Relaxed structures: Ge/Si0.28125Ge0.71875 on Si0.1875Ge0.8125(110)

Each layer is strained to the substrate's lattice, and an alloy is one quasirandom cell.

Bulk Si0.28125Ge0.71875, strained in its (110) plane (23 Ge and 9 Si atoms), relaxed in r2SCAN+rVV10:
32
Lattice="7.9323 0 0 0 11.218 0 0 0 7.8785" pbc="T T T"
Si 7.91 0.025 0.989
Ge 1.973 4.175 1.015
Si 5.957 4.197 0.99
Ge 3.993 5.57 0.989
Ge 7.904 5.608 1.016
Ge 1.946 9.845 0.989
Si 5.985 9.851 0.994
Ge 3.989 11.193 0.994
Si 0.013 1.399 2.927
Ge 5.976 2.791 2.928
Ge 3.98 7.024 2.946
Ge 1.954 8.4 2.95
Ge 3.95 1.4 2.976
Si 1.956 2.758 2.953
Si 7.92 7.026 2.954
Ge 5.981 8.452 2.955
Ge 7.906 0.032 4.921
Ge 1.964 4.174 4.894
Ge 5.965 4.198 4.92
Ge 3.965 5.594 4.92
Ge 7.931 5.63 4.893
Ge 1.999 9.845 4.92
Si 5.937 9.852 4.915
Si 3.994 11.202 4.914
Ge 3.98 1.376 6.872
Si 7.921 1.378 6.922
Ge 1.953 2.761 6.895
Ge 5.982 2.797 6.921
Ge 3.976 7.018 6.903
Ge 7.923 7.021 6.893
Ge 1.98 8.421 6.898
Ge 5.954 8.476 6.893

A superlattice of the two layers (110 Ge and 18 Si atoms), relaxed in r2SCAN:
128
Lattice="7.9323 0 0 0 11.218 0 0 0 31.7934" pbc="T T T"
Ge 3.967 0.006 1.011
Ge 7.931 0.024 0.976
Ge 1.982 4.196 0.993
Ge 5.951 4.194 1.008
Ge 3.969 5.61 1.005
Ge 7.93 5.615 1.001
Ge 1.98 9.821 1.019
Ge 5.952 9.817 0.999
Ge 0 1.401 3.001
Ge 3.966 1.404 3.012
Ge 1.982 2.816 3.01
Ge 5.95 2.812 3.019
Ge 0.001 7.004 3.011
Ge 3.965 7.007 3.01
Ge 1.98 8.42 3.017
Ge 5.952 8.418 3.003
Ge 0 0.006 5.01
Ge 3.965 0.006 5.015
Ge 1.983 4.206 5.018
Ge 5.949 4.206 5.022
Ge 0 5.615 5.02
Ge 3.966 5.618 5.019
Ge 1.983 9.812 5.02
Ge 5.949 9.812 5.012
Ge 3.966 1.399 7.021
Ge 7.931 1.399 7.02
Ge 1.983 2.81 7.022
Ge 5.949 2.811 7.025
Ge -0.001 7.01 7.023
Ge 3.966 7.011 7.024
Ge 1.982 8.42 7.024
Ge 5.949 8.422 7.022
Ge 0 0.009 9.032
Ge 3.965 0.007 9.027
Ge 1.982 4.204 9.029
Ge 5.949 4.204 9.031
Ge -0.001 5.616 9.028
Ge 3.966 5.614 9.027
Ge 1.982 9.815 9.026
Ge 5.949 9.814 9.032
Ge 0 1.401 11.043
Ge 3.965 1.4 11.031
Ge 1.984 2.814 11.038
Ge 5.948 2.81 11.036
Ge 0.001 7.01 11.033
Ge 3.964 7.007 11.032
Ge 1.983 8.422 11.029
Ge 5.948 8.418 11.038
Ge 3.969 0.011 13.038
Ge 1.982 4.205 13.048
Ge 5.949 4.203 13.04
Ge 3.969 5.622 13.041
Ge 7.928 5.615 13.037
Ge 1.984 9.814 13.034
Ge 5.948 9.811 13.046
Ge 7.929 0.006 13.05
Ge 3.975 1.406 15.043
Ge 1.974 2.798 15.049
Ge 3.974 7.016 15.05
Ge 7.925 7.002 15.044
Ge 1.975 8.413 15.031
Ge 7.922 1.38 15.076
Ge 5.957 2.829 15.061
Ge 5.958 8.447 15.078
Si 7.911 0.006 17.05
Si 5.957 4.204 17.02
Ge 3.991 5.573 17.022
Ge 1.947 9.838 17.008
Si 5.985 9.846 17.034
Ge 3.99 11.191 17.021
Ge 1.974 4.181 17.061
Ge 7.906 5.606 17.054
Si 0.013 1.393 18.967
Ge 3.951 1.393 19.007
Si 1.956 2.749 18.985
Ge 5.976 2.785 18.95
Ge 3.981 7.026 18.979
Si 7.919 7.03 18.986
Ge 1.955 8.398 18.977
Ge 5.98 8.454 18.995
Ge 1.964 4.169 20.922
Ge 5.967 4.192 20.945
Ge -0.001 5.627 20.92
Ge 3.966 5.588 20.948
Ge 2 9.846 20.948
Si 3.995 11.2 20.947
Ge 7.905 0.031 20.959
Si 5.937 9.853 20.951
Ge 3.98 1.375 22.903
Ge 1.951 2.758 22.925
Ge 5.983 2.795 22.95
Ge 3.977 7.015 22.931
Ge 7.923 7.018 22.922
Ge 1.98 8.419 22.926
Ge 5.954 8.474 22.923
Si 7.921 1.376 22.955
Si 7.909 0.022 24.893
Ge 1.974 4.173 24.922
Si 5.958 4.195 24.896
Ge 3.994 5.568 24.899
Ge 7.903 5.605 24.924
Ge 1.945 9.843 24.898
Si 5.987 9.849 24.898
Ge 3.991 11.19 24.903
Si 0.013 1.395 26.824
Ge 5.978 2.788 26.831
Ge 3.951 1.398 26.885
Si 1.954 2.751 26.855
Ge 3.982 7.025 26.855
Si 7.919 7.025 26.862
Ge 1.952 8.396 26.862
Ge 5.983 8.453 26.857
Ge 7.907 0.032 28.816
Ge 1.964 4.17 28.79
Ge 5.967 4.196 28.824
Ge 0.002 5.629 28.801
Ge 3.962 5.583 28.823
Ge 1.998 9.846 28.83
Si 5.937 9.854 28.814
Si 3.991 11.196 28.822
Ge 3.972 1.369 30.778
Si 7.93 1.393 30.798
Ge 1.959 2.769 30.795
Ge 5.976 2.776 30.81
Ge 3.969 7.011 30.802
Ge 7.929 7.027 30.799
Ge 1.987 8.427 30.815
Ge 5.944 8.449 30.765
